Relaxed structures from a DFT study of these cases:
- (2,4-dimethylpentadienyl)(ethylcyclopentadienyl)ruthenium adsorbed on a full inhibitor layer of 3-hexyne (bound by hexyne → C6H9* + ½ H2; 3.2 per nm²) on bare Ru(0001)
- the reaction Ru(EtCp)(dmpd) → C14H19Ru* + H* (by C-H scission; Ru(EtCp)(dmpd) = (2,4-dimethylpentadienyl)(ethylcyclopentadienyl)ruthenium) at a full inhibitor layer of 3-hexyne (bound by hexyne → C6H9* + ½ H2; 3.2 per nm²) on bare Ru(0001)
- (2,4-dimethylpentadienyl)(ethylcyclopentadienyl)ruthenium adsorbed on a full inhibitor layer of 3-hexyne (bound by hexyne → C6H9* + ½ H2; 3.2 per nm²), less one molecule per cell, on bare Ru(0001)
- the reaction Ru(EtCp)(dmpd) → C14H19Ru* + H* (by C-H scission; Ru(EtCp)(dmpd) = (2,4-dimethylpentadienyl)(ethylcyclopentadienyl)ruthenium) at a full inhibitor layer of 3-hexyne (bound by hexyne → C6H9* + ½ H2; 3.2 per nm²), less one molecule per cell, on bare Ru(0001)

They can include metastable forms and reference structures, such as a clean host or a free molecule. Learned potentials proposed many of the starting structures, and made any amorphous part.

A slab (C44H65Ru101), relaxed in r2SCAN+rVV10 with the first 50 atoms held:
210
Lattice="13.485 0 0 -6.7425 11.6784 0 0 0 30" pbc="T T F"
Ru 0 1.557 6
Ru 2.697 1.557 6
Ru 5.394 1.557 6
Ru 8.091 1.557 6
Ru 10.788 1.557 6
Ru -1.349 3.893 6
Ru 1.348 3.893 6
Ru 4.045 3.893 6
Ru 6.742 3.893 6
Ru 9.439 3.893 6
Ru -2.697 6.229 6
Ru 0 6.229 6
Ru 2.697 6.229 6
Ru 5.394 6.229 6
Ru 8.091 6.229 6
Ru -4.046 8.564 6
Ru -1.349 8.564 6
Ru 1.348 8.564 6
Ru 4.045 8.564 6
Ru 6.742 8.564 6
Ru -5.394 10.9 6
Ru -2.697 10.9 6
Ru 0 10.9 6
Ru 2.697 10.9 6
Ru 5.394 10.9 6
Ru 1.348 0.779 8.126
Ru 4.045 0.779 8.126
Ru 6.742 0.779 8.126
Ru 9.439 0.779 8.126
Ru 12.136 0.779 8.126
Ru 0 3.114 8.126
Ru 2.697 3.114 8.126
Ru 5.394 3.114 8.126
Ru 8.091 3.114 8.126
Ru 10.788 3.114 8.126
Ru -1.349 5.45 8.126
Ru 1.348 5.45 8.126
Ru 4.045 5.45 8.126
Ru 6.742 5.45 8.126
Ru 9.439 5.45 8.126
Ru -2.697 7.786 8.126
Ru 0 7.786 8.126
Ru 2.697 7.786 8.126
Ru 5.394 7.786 8.126
Ru 8.091 7.786 8.126
Ru -4.046 10.121 8.126
Ru -1.349 10.121 8.126
Ru 1.348 10.121 8.126
Ru 4.045 10.121 8.126
Ru 6.742 10.121 8.126
Ru -0.009 1.551 10.238
Ru 10.79 1.559 10.233
Ru -1.353 3.889 10.237
Ru 1.341 3.901 10.203
Ru 4.045 3.878 10.226
Ru 9.438 3.907 10.23
Ru 0.001 6.24 10.248
Ru 2.7 6.21 10.238
Ru -4.044 8.558 10.212
Ru -1.339 8.57 10.238
Ru 1.357 8.567 10.238
Ru 4.04 8.56 10.235
Ru -5.389 10.883 10.25
Ru -2.7 10.897 10.246
Ru 0.011 10.905 10.233
Ru 2.697 10.918 10.249
Ru 5.396 10.895 10.245
Ru 2.702 1.567 10.25
Ru 5.407 1.574 10.253
Ru 8.094 1.559 10.25
Ru 6.728 3.878 10.255
Ru -2.694 6.241 10.262
Ru 5.386 6.209 10.268
Ru 8.099 6.236 10.268
Ru 6.74 8.573 10.251
Ru 1.366 0.756 12.274
Ru 4.008 0.75 12.277
Ru 2.689 3.078 12.322
Ru 8.071 3.128 12.333
Ru 10.744 3.193 12.339
Ru 1.327 5.442 12.268
Ru -1.31 5.468 12.288
Ru 6.75 5.482 12.297
Ru 2.669 7.725 12.347
Ru -2.615 7.754 12.349
Ru 5.439 7.778 12.286
Ru -1.342 10.126 12.264
Ru 1.314 10.141 12.349
Ru 6.726 10.153 12.289
Ru 6.777 0.728 12.385
Ru 12.147 0.732 12.383
Ru 9.476 0.826 12.356
Ru 0.031 3.142 12.363
Ru 4.044 5.513 12.385
Ru 9.471 5.514 12.365
Ru 0.003 7.78 12.351
Ru 8.004 7.752 12.379
Ru -4.03 10.14 12.355
Ru 4.062 10.111 12.391
Ru 5.409 3.112 12.723
C -1.315 2.317 13.786
C -4.084 8.494 13.767
C 2.666 9.196 13.808
C 10.893 1.728 13.88
C -3.969 7.085 13.917
C 1.36 8.644 13.901
C 4.244 4.217 14.045
C 6.452 1.956 14.084
C 3.556 3.014 14.118
C 7.13 3.162 14.139
C -0.297 3.01 14.508
C -4.036 9.748 14.482
C 3.72 9.823 14.541
H 5.298 0.244 14.592
C 6.29 0.693 14.646
C 4.315 5.509 14.594
H -1.43 4.822 14.793
H 5.303 5.933 14.767
H 5.103 8.173 14.837
H 7.329 9.862 14.765
H -1.305 8.018 14.91
H 2.743 1.293 15.039
H 0.468 2.377 14.955
H -3.086 9.953 14.975
H 3.433 10.759 15.007
H 7.264 5.054 15.097
H -0.898 9.715 15.117
H 9.456 0.835 15.184
H 9.631 5.393 15.23
C -5.243 10.262 15.222
H -5.316 11.354 15.187
C 10.312 1.502 15.258
C 3.339 2.163 15.337
C -0.651 4.24 15.305
H 2.295 5.503 15.297
C 9.636 6.482 15.303
C 0.793 8.37 15.291
C 7.333 3.997 15.366
H 0.211 4.896 15.442
H 3.099 7.067 15.425
C 4.708 9.046 15.372
C 3.242 5.995 15.525
H 0.937 7.309 15.511
C -0.677 8.708 15.479
H 1.088 11.065 15.452
H 9.906 2.462 15.598
H 5.553 9.677 15.643
H 4.305 1.771 15.672
H 8.378 3.857 15.668
H -2.86 6.751 15.695
C 7.154 0.182 15.773
H 11.91 0.156 15.835
H 7.568 6.94 15.808
H 1.399 8.924 16.02
H 7.757 0.986 16.194
H 1.774 3.402 16.224
C 11.324 0.968 16.271
H 5.383 3.861 16.304
H -1.037 3.981 16.303
C 8.558 6.965 16.271
H 4.254 8.691 16.307
H -5.238 9.973 16.281
C 2.675 2.868 16.522
H -0.951 8.66 16.537
H 12.026 1.743 16.579
C 6.429 3.689 16.554
H 3.497 5.788 16.572
H 8.738 7.996 16.568
H -3.252 11.527 16.585
H -0.215 11.457 16.573
H 6.532 2.651 16.876
H 3.351 3.592 16.979
H 10.821 0.591 17.165
H 8.536 6.348 17.173
H 2.407 2.133 17.285
H 6.685 4.332 17.4
C -2.86 11.249 17.55
H -6.22 11.639 17.536
H -3.366 9.074 17.688
H 6.994 9.322 17.923
C -2.94 9.957 18.143
H 4.744 1.491 18.297
C 4.534 0.445 18.462
C 0.719 0.195 18.579
H 0.382 1.183 18.861
H -0.869 7.717 18.97
C 6.849 9.432 18.998
H 5.772 9.36 19.184
C -2.342 10.015 19.441
Ru -4.061 11.417 19.403
H 7.338 8.596 19.503
C -6.122 10.765 19.473
C -1.889 11.36 19.634
C -0.814 8.11 19.988
H 0.047 8.778 20.039
H 1.297 1.997 20.202
H -2.952 8.168 20.297
C -2.102 8.854 20.351
H 5.37 0.051 20.509
C 2.12 1.435 20.62
H -0.638 7.272 20.665
C -5.622 10.843 20.809
H 2.918 2.066 21.003
C 1.91 0.225 21.35
H -2.047 9.209 21.383
H -5.645 9.921 21.384
H 3.594 0.5 22.649
C -4.101 11.647 22.64
H -3.91 10.585 22.8
H 2.054 0.34 23.486

A slab (C30H45Ru100), relaxed in r2SCAN+rVV10 with the first 50 atoms held:
175
Lattice="13.485 0 0 -6.7425 11.6784 0 0 0 25" pbc="T T F"
Ru 0 1.557 6
Ru 2.697 1.557 6
Ru 5.394 1.557 6
Ru 8.091 1.557 6
Ru 10.788 1.557 6
Ru -1.349 3.893 6
Ru 1.348 3.893 6
Ru 4.045 3.893 6
Ru 6.742 3.893 6
Ru 9.439 3.893 6
Ru -2.697 6.229 6
Ru 0 6.229 6
Ru 2.697 6.229 6
Ru 5.394 6.229 6
Ru 8.091 6.229 6
Ru -4.046 8.564 6
Ru -1.349 8.564 6
Ru 1.348 8.564 6
Ru 4.045 8.564 6
Ru 6.742 8.564 6
Ru -5.394 10.9 6
Ru -2.697 10.9 6
Ru 0 10.9 6
Ru 2.697 10.9 6
Ru 5.394 10.9 6
Ru 1.348 0.779 8.126
Ru 4.045 0.779 8.126
Ru 6.742 0.779 8.126
Ru 9.439 0.779 8.126
Ru 12.136 0.779 8.126
Ru 0 3.114 8.126
Ru 2.697 3.114 8.126
Ru 5.394 3.114 8.126
Ru 8.091 3.114 8.126
Ru 10.788 3.114 8.126
Ru -1.349 5.45 8.126
Ru 1.348 5.45 8.126
Ru 4.045 5.45 8.126
Ru 6.742 5.45 8.126
Ru 9.439 5.45 8.126
Ru -2.697 7.786 8.126
Ru 0 7.786 8.126
Ru 2.697 7.786 8.126
Ru 5.394 7.786 8.126
Ru 8.091 7.786 8.126
Ru -4.046 10.121 8.126
Ru -1.349 10.121 8.126
Ru 1.348 10.121 8.126
Ru 4.045 10.121 8.126
Ru 6.742 10.121 8.126
Ru -0.01 1.551 10.239
Ru 10.79 1.559 10.232
Ru -1.353 3.889 10.236
Ru 1.341 3.902 10.201
Ru 4.043 3.878 10.225
Ru 9.437 3.907 10.231
Ru 0.001 6.24 10.246
Ru 2.701 6.21 10.236
Ru -4.045 8.559 10.213
Ru -1.34 8.571 10.234
Ru 1.357 8.569 10.237
Ru 4.039 8.56 10.235
Ru -2.701 10.897 10.247
Ru 0.011 10.907 10.234
Ru 2.698 10.918 10.249
Ru 5.396 10.895 10.244
Ru 2.701 1.569 10.253
Ru 5.407 1.574 10.254
Ru 8.094 1.56 10.25
Ru 6.731 3.878 10.254
Ru -2.694 6.243 10.261
Ru 5.385 6.208 10.269
Ru 8.097 6.237 10.268
Ru 6.741 8.572 10.252
Ru -5.388 10.882 10.252
Ru 4.007 0.75 12.279
Ru 1.363 0.755 12.274
Ru 2.692 3.074 12.323
Ru 8.073 3.133 12.334
Ru 10.744 3.196 12.34
Ru 1.326 5.442 12.267
Ru -1.309 5.468 12.286
Ru 6.75 5.483 12.299
Ru 2.664 7.724 12.346
Ru -2.619 7.759 12.347
Ru 0 7.779 12.348
Ru 5.438 7.777 12.288
Ru -1.342 10.125 12.262
Ru 1.313 10.141 12.35
Ru 6.724 10.152 12.29
Ru 6.784 0.729 12.387
Ru 12.147 0.729 12.382
Ru 9.476 0.825 12.354
Ru 0.03 3.141 12.365
Ru 4.039 5.507 12.386
Ru 9.475 5.513 12.36
Ru 8.006 7.752 12.385
Ru -4.032 10.141 12.366
Ru 4.063 10.109 12.392
Ru 5.413 3.112 12.717
C -1.314 2.306 13.787
C -4.088 8.504 13.784
C 2.661 9.193 13.807
C 10.889 1.728 13.874
C -3.951 7.098 13.918
C 1.353 8.648 13.901
C 4.22 4.185 14.037
C 6.47 1.982 14.079
C 3.569 2.962 14.113
C 7.13 3.197 14.139
C -0.294 2.995 14.51
C -4.061 9.759 14.5
C 3.722 9.808 14.54
H 5.319 0.268 14.573
C 6.31 0.715 14.637
C 4.275 5.48 14.587
H 7.298 9.888 14.743
H -1.419 4.807 14.8
H 5.26 5.902 14.778
H 5.085 8.14 14.817
H 0.471 2.357 14.95
H -1.319 8.054 14.891
H 2.788 1.22 15.036
H -3.119 9.984 15.001
H 3.446 10.744 15.014
H 7.256 5.097 15.098
H -0.893 9.742 15.115
H 9.446 0.815 15.152
C 10.292 1.493 15.242
H 9.618 5.373 15.181
C -5.279 10.252 15.24
C 3.367 2.101 15.331
C -0.644 4.222 15.312
H 2.243 5.476 15.253
C 9.697 6.457 15.281
C 0.78 8.376 15.288
H -5.334 11.344 15.253
C 7.321 4.037 15.367
H 3.057 7.03 15.425
C 4.697 9.008 15.364
H 0.22 4.875 15.45
C 3.19 5.956 15.509
H 0.91 7.313 15.505
C -0.687 8.73 15.472
H 1.059 11.066 15.502
H 9.866 2.447 15.576
H -2.759 6.646 15.609
H 4.336 1.726 15.673
H 8.362 3.896 15.679
H 5.549 9.623 15.651
C 7.148 0.214 15.787
H 11.886 0.156 15.85
H 7.711 7.059 15.933
H 1.391 8.92 16.021
H 7.769 1.012 16.193
H 1.787 3.328 16.212
C 11.291 0.97 16.271
H 5.364 3.897 16.287
H -1.033 3.963 16.308
C 8.725 6.978 16.336
H 4.233 8.641 16.289
H -5.309 9.904 16.281
C 2.691 2.802 16.511
C 6.407 3.729 16.547
H -0.971 8.668 16.527
H 11.985 1.751 16.582
H 3.423 5.727 16.556
H -0.243 11.532 16.592
H -4.464 7.969 16.679
H 6.51 2.694 16.875
H 3.358 3.527 16.976
H 10.774 0.599 17.159
H 8.701 6.313 17.202
H 2.421 2.063 17.27
H 6.653 4.376 17.393

A slab (C44H65Ru101), relaxed in r2SCAN+rVV10 with the first 50 atoms held:
210
Lattice="13.485 0 0 -6.7425 11.6784 0 0 0 30" pbc="T T F"
Ru 0 1.557 6
Ru 2.697 1.557 6
Ru 5.394 1.557 6
Ru 8.091 1.557 6
Ru 10.788 1.557 6
Ru -1.349 3.893 6
Ru 1.348 3.893 6
Ru 4.045 3.893 6
Ru 6.742 3.893 6
Ru 9.439 3.893 6
Ru -2.697 6.229 6
Ru 0 6.229 6
Ru 2.697 6.229 6
Ru 5.394 6.229 6
Ru 8.091 6.229 6
Ru -4.046 8.564 6
Ru -1.349 8.564 6
Ru 1.348 8.564 6
Ru 4.045 8.564 6
Ru 6.742 8.564 6
Ru -5.394 10.9 6
Ru -2.697 10.9 6
Ru 0 10.9 6
Ru 2.697 10.9 6
Ru 5.394 10.9 6
Ru 1.348 0.779 8.126
Ru 4.045 0.779 8.126
Ru 6.742 0.779 8.126
Ru 9.439 0.779 8.126
Ru 12.136 0.779 8.126
Ru 0 3.114 8.126
Ru 2.697 3.114 8.126
Ru 5.394 3.114 8.126
Ru 8.091 3.114 8.126
Ru 10.788 3.114 8.126
Ru -1.349 5.45 8.126
Ru 1.348 5.45 8.126
Ru 4.045 5.45 8.126
Ru 6.742 5.45 8.126
Ru 9.439 5.45 8.126
Ru -2.697 7.786 8.126
Ru 0 7.786 8.126
Ru 2.697 7.786 8.126
Ru 5.394 7.786 8.126
Ru 8.091 7.786 8.126
Ru -4.046 10.121 8.126
Ru -1.349 10.121 8.126
Ru 1.348 10.121 8.126
Ru 4.045 10.121 8.126
Ru 6.742 10.121 8.126
Ru -0.019 1.562 10.245
Ru 8.082 1.56 10.242
Ru 10.794 1.571 10.232
Ru -1.346 3.896 10.242
Ru 1.339 3.905 10.21
Ru 4.047 3.881 10.223
Ru 6.728 3.879 10.247
Ru 9.44 3.903 10.231
Ru -2.699 6.241 10.249
Ru -0.001 6.238 10.249
Ru 2.711 6.214 10.235
Ru -4.048 8.561 10.213
Ru -1.336 8.575 10.227
Ru 1.358 8.57 10.237
Ru 4.039 8.561 10.234
Ru -2.702 10.895 10.249
Ru 0.008 10.913 10.244
Ru 2.7 10.913 10.241
Ru 5.399 10.886 10.221
Ru 2.699 1.572 10.253
Ru 5.407 1.573 10.259
Ru 5.383 6.208 10.272
Ru 8.101 6.235 10.266
Ru 6.746 8.572 10.262
Ru -5.388 10.884 10.26
Ru 4.001 0.745 12.281
Ru 1.36 0.759 12.268
Ru 9.44 0.798 12.31
Ru 2.719 3.072 12.31
Ru 8.073 3.133 12.308
Ru 10.751 3.187 12.337
Ru -1.331 5.466 12.302
Ru 1.332 5.455 12.282
Ru 6.747 5.484 12.298
Ru 2.658 7.731 12.347
Ru -2.625 7.764 12.319
Ru 0.001 7.791 12.336
Ru 5.433 7.775 12.287
Ru -1.345 10.124 12.266
Ru 1.315 10.143 12.349
Ru 6.726 10.142 12.289
Ru 6.776 0.739 12.406
Ru 12.082 0.751 12.356
Ru 0.05 3.086 12.441
Ru 4.037 5.499 12.401
Ru 9.482 5.517 12.361
Ru 7.997 7.752 12.392
Ru -4.023 10.134 12.376
Ru 4.074 10.117 12.387
Ru 5.42 3.112 12.719
H 0.015 4.711 13.35
C -4.117 8.476 13.789
C 2.692 9.205 13.812
C 10.913 1.954 13.949
C 12.294 1.982 13.936
C -3.873 7.083 13.921
C 1.382 8.677 13.906
C 6.518 2.058 14.112
C 3.614 2.885 14.094
C 7.157 3.283 14.11
C 4.198 4.137 14.052
C -4.047 9.725 14.51
C 3.757 9.82 14.537
H 5.361 0.366 14.616
H 0.735 1.625 14.645
C -0.009 2.417 14.554
C 4.219 5.426 14.617
C 6.361 0.79 14.668
H 7.329 10.137 14.687
H 9.332 0.822 14.816
H 5.191 5.863 14.831
H 5.103 8.137 14.808
H -1.289 8.179 14.776
H 3.412 0.926 14.908
H 7.297 5.275 14.854
H -3.096 9.902 15.016
H 3.486 10.756 15.017
C 10.061 1.583 15.127
C 3.306 1.968 15.244
C 7.446 4.249 15.222
H 9.908 5.388 15.203
H 2.145 5.514 15.15
H -0.831 9.824 15.187
C -3.557 6.477 15.272
C 0.794 8.395 15.28
C -5.236 10.249 15.274
H 2.234 2.08 15.42
H 9.443 2.451 15.373
H 8.527 4.194 15.379
C -0.666 8.776 15.447
C 4.731 9.013 15.355
H -0.819 4.148 15.53
C 3.109 5.852 15.536
H -2.511 6.72 15.491
H 0.897 7.324 15.476
H 1.113 11.142 15.549
H -5.12 11.31 15.505
H 3.072 6.935 15.622
H 5.592 9.618 15.634
C -0.013 3.425 15.672
H 0.927 3.976 15.714
C 7.177 0.273 15.83
H 1.407 8.91 16.032
H 11.585 0.369 16.092
H 7.997 6.986 16.142
H -5.389 9.715 16.222
H 7.766 1.067 16.29
H 4.266 8.654 16.284
C 10.834 1.117 16.355
C 9.056 6.986 16.414
H 5.076 2.02 16.5
H 5.678 4.208 16.481
H 3.243 5.438 16.545
H -0.993 8.599 16.476
C 4.003 2.162 16.58
H -0.151 2.939 16.645
C 6.753 4.067 16.562
H -0.238 11.556 16.595
H -4.147 8.007 16.672
H 11.351 1.957 16.821
H 6.937 3.073 16.974
H 3.817 3.159 16.984
H 10.159 0.682 17.097
H -0.448 6.207 17.052
H 3.615 1.434 17.298
H 7.139 4.799 17.275
H 9.191 6.377 17.31
H -2.023 5.327 17.483
H -2.084 10.109 17.508
C -1.229 6.005 17.773
H 5.965 1.36 18.525
H -4.469 9.351 18.534
C -2.369 10.145 18.549
H 0.365 7.968 18.604
H 0.346 10.764 18.662
C -1.178 6.546 19.045
C -3.63 9.738 19.092
H 7.556 1.455 19.291
C 6.547 1.05 19.394
C -0.191 7.554 19.448
H -3.121 5.748 19.537
C -0.17 11.204 19.521
C -1.543 10.622 19.621
C -2.285 6.302 19.956
Ru -2.008 8.503 20.001
H 6.088 1.504 20.275
H 0.473 7.304 20.269
H 0.405 10.915 20.404
C -3.607 9.993 20.491
C -2.32 10.518 20.814
H 8.896 6.47 21.238
H -4.409 9.801 21.188
C -2.45 6.807 21.268
H -1.975 10.788 21.801
H -0.405 7.293 21.896
C -1.438 7.612 21.877
C -3.771 6.584 21.952
H 9.758 5.678 22.565
H -4.002 7.415 22.619
H -1.746 8.125 22.785

A slab (C44H65Ru101), relaxed in r2SCAN+rVV10 with the first 50 atoms held:
210
Lattice="13.485 0 0 -6.7425 11.6784 0 0 0 30" pbc="T T F"
Ru 0 1.557 6
Ru 2.697 1.557 6
Ru 5.394 1.557 6
Ru 8.091 1.557 6
Ru 10.788 1.557 6
Ru -1.349 3.893 6
Ru 1.348 3.893 6
Ru 4.045 3.893 6
Ru 6.742 3.893 6
Ru 9.439 3.893 6
Ru -2.697 6.229 6
Ru 0 6.229 6
Ru 2.697 6.229 6
Ru 5.394 6.229 6
Ru 8.091 6.229 6
Ru -4.046 8.564 6
Ru -1.349 8.564 6
Ru 1.348 8.564 6
Ru 4.045 8.564 6
Ru 6.742 8.564 6
Ru -5.394 10.9 6
Ru -2.697 10.9 6
Ru 0 10.9 6
Ru 2.697 10.9 6
Ru 5.394 10.9 6
Ru 1.348 0.779 8.126
Ru 4.045 0.779 8.126
Ru 6.742 0.779 8.126
Ru 9.439 0.779 8.126
Ru 12.136 0.779 8.126
Ru 0 3.114 8.126
Ru 2.697 3.114 8.126
Ru 5.394 3.114 8.126
Ru 8.091 3.114 8.126
Ru 10.788 3.114 8.126
Ru -1.349 5.45 8.126
Ru 1.348 5.45 8.126
Ru 4.045 5.45 8.126
Ru 6.742 5.45 8.126
Ru 9.439 5.45 8.126
Ru -2.697 7.786 8.126
Ru 0 7.786 8.126
Ru 2.697 7.786 8.126
Ru 5.394 7.786 8.126
Ru 8.091 7.786 8.126
Ru -4.046 10.121 8.126
Ru -1.349 10.121 8.126
Ru 1.348 10.121 8.126
Ru 4.045 10.121 8.126
Ru 6.742 10.121 8.126
Ru -0.011 1.551 10.24
Ru 8.093 1.561 10.25
Ru 10.79 1.56 10.231
Ru -1.354 3.888 10.235
Ru 1.342 3.901 10.2
Ru 4.045 3.878 10.223
Ru 9.44 3.904 10.236
Ru -0.001 6.24 10.248
Ru 2.703 6.212 10.231
Ru -4.045 8.56 10.213
Ru -1.338 8.573 10.229
Ru 1.355 8.571 10.232
Ru 4.038 8.56 10.238
Ru -2.701 10.899 10.246
Ru 0.01 10.909 10.234
Ru 2.701 10.921 10.247
Ru 5.398 10.892 10.237
Ru 2.703 1.57 10.254
Ru 5.406 1.574 10.254
Ru 6.73 3.878 10.255
Ru -2.697 6.242 10.251
Ru 5.386 6.209 10.268
Ru 8.093 6.234 10.263
Ru 6.741 8.573 10.252
Ru -5.388 10.882 10.253
Ru 1.366 0.758 12.273
Ru 4.006 0.751 12.281
Ru 9.47 0.82 12.347
Ru 2.694 3.081 12.323
Ru 8.073 3.132 12.332
Ru 10.749 3.21 12.344
Ru -1.336 5.45 12.304
Ru 1.339 5.43 12.284
Ru 6.748 5.486 12.3
Ru 2.672 7.736 12.342
Ru -2.645 7.77 12.329
Ru 5.438 7.775 12.288
Ru -1.342 10.121 12.261
Ru 1.314 10.148 12.337
Ru 6.724 10.152 12.287
Ru 6.778 0.735 12.386
Ru 12.14 0.73 12.379
Ru 0.031 3.13 12.364
Ru 4.035 5.511 12.383
Ru 9.477 5.514 12.355
Ru 0.004 7.803 12.379
Ru 8.005 7.754 12.384
Ru -4.029 10.146 12.367
Ru 4.066 10.114 12.395
Ru 5.411 3.117 12.719
H -0.016 6.236 13.367
C -1.259 2.22 13.81
C -4.117 8.516 13.788
C 2.683 9.178 13.814
C 10.893 1.773 13.869
C -3.943 7.114 13.914
C 1.349 8.711 13.912
C 4.21 4.193 14.038
C 6.479 1.992 14.08
C 3.574 2.963 14.116
C 7.131 3.211 14.136
C -0.238 2.903 14.525
C -4.085 9.771 14.503
C 3.737 9.803 14.547
H 5.327 0.284 14.582
C 6.32 0.726 14.638
C 4.257 5.49 14.587
H 7.271 9.971 14.688
H 5.239 5.912 14.786
H 5.126 8.153 14.813
H 0.572 2.276 14.892
H -1.335 8.114 14.895
H 2.789 1.226 15.044
H -1.458 4.61 14.997
H -0.915 9.812 15.048
H -3.146 9.987 15.015
H 3.443 10.729 15.032
H 9.403 0.835 15.066
H 7.245 5.114 15.083
C 10.248 1.508 15.207
H 9.656 5.39 15.184
H 2.215 5.495 15.237
C -5.308 10.286 15.22
C 3.374 2.105 15.336
C 9.698 6.477 15.279
C 0.761 8.461 15.295
H -5.322 11.378 15.265
C -0.594 4.073 15.405
C 7.321 4.058 15.359
H 3.039 7.042 15.424
C 4.721 9.01 15.366
H 9.808 2.453 15.548
H 0.228 4.789 15.477
C 3.164 5.966 15.502
H 0.89 7.401 15.531
C -0.71 8.817 15.451
H 1.12 11.112 15.466
H -2.774 6.706 15.636
H 4.343 1.722 15.672
H 8.365 3.93 15.668
H 5.561 9.634 15.666
C 7.169 0.217 15.778
H 11.83 0.167 15.839
H 7.671 6.991 15.874
H 1.363 9.016 16.028
H 7.749 1.024 16.226
H 1.819 3.357 16.231
H -5.384 9.912 16.25
C 11.204 0.955 16.263
H 5.368 3.915 16.29
C 8.681 6.984 16.294
H 4.256 8.626 16.284
H -0.838 3.751 16.427
C 2.711 2.807 16.523
C 6.413 3.749 16.544
H 3.387 5.729 16.55
H -1.003 8.787 16.505
H 11.869 1.73 16.641
H -4.564 8.002 16.588
H -0.213 11.471 16.555
H 6.518 2.714 16.87
H 3.393 3.512 16.999
H 10.648 0.54 17.108
H -0.871 6.203 17.222
H 8.686 6.37 17.197
H 2.423 2.067 17.274
H 6.662 4.397 17.389
H -3.157 9.58 17.485
H 0.414 7.264 18.042
H 4.785 0.746 18.082
C -0.508 6.703 18.112
H -2.796 5.499 18.409
C -3.388 9.624 18.541
H -0.669 10.296 18.509
H 8.053 8.721 18.663
H 6.346 1.09 18.837
C 5.377 0.611 18.991
H 8.476 5.281 19.077
C -4.586 9.174 19.159
C -1.195 6.624 19.317
C -1.198 10.804 19.322
C -2.476 5.938 19.352
C -2.515 10.136 19.552
H 4.863 1.133 19.8
Ru -2.842 8.011 20.039
C 8.699 5.357 20.142
H -0.578 10.692 20.215
H -0.056 8.165 20.272
C -3.426 5.948 20.401
C -0.84 7.437 20.475
H 8.642 4.352 20.572
H 7.923 5.957 20.619
C -4.46 9.391 20.558
C -3.189 10.007 20.81
H -5.202 9.151 21.304
H -0.693 6.936 21.424
C -3.164 6.618 21.641
H -2.819 10.347 21.765
H -2.268 6.413 22.21
H 9.444 6.763 22.268
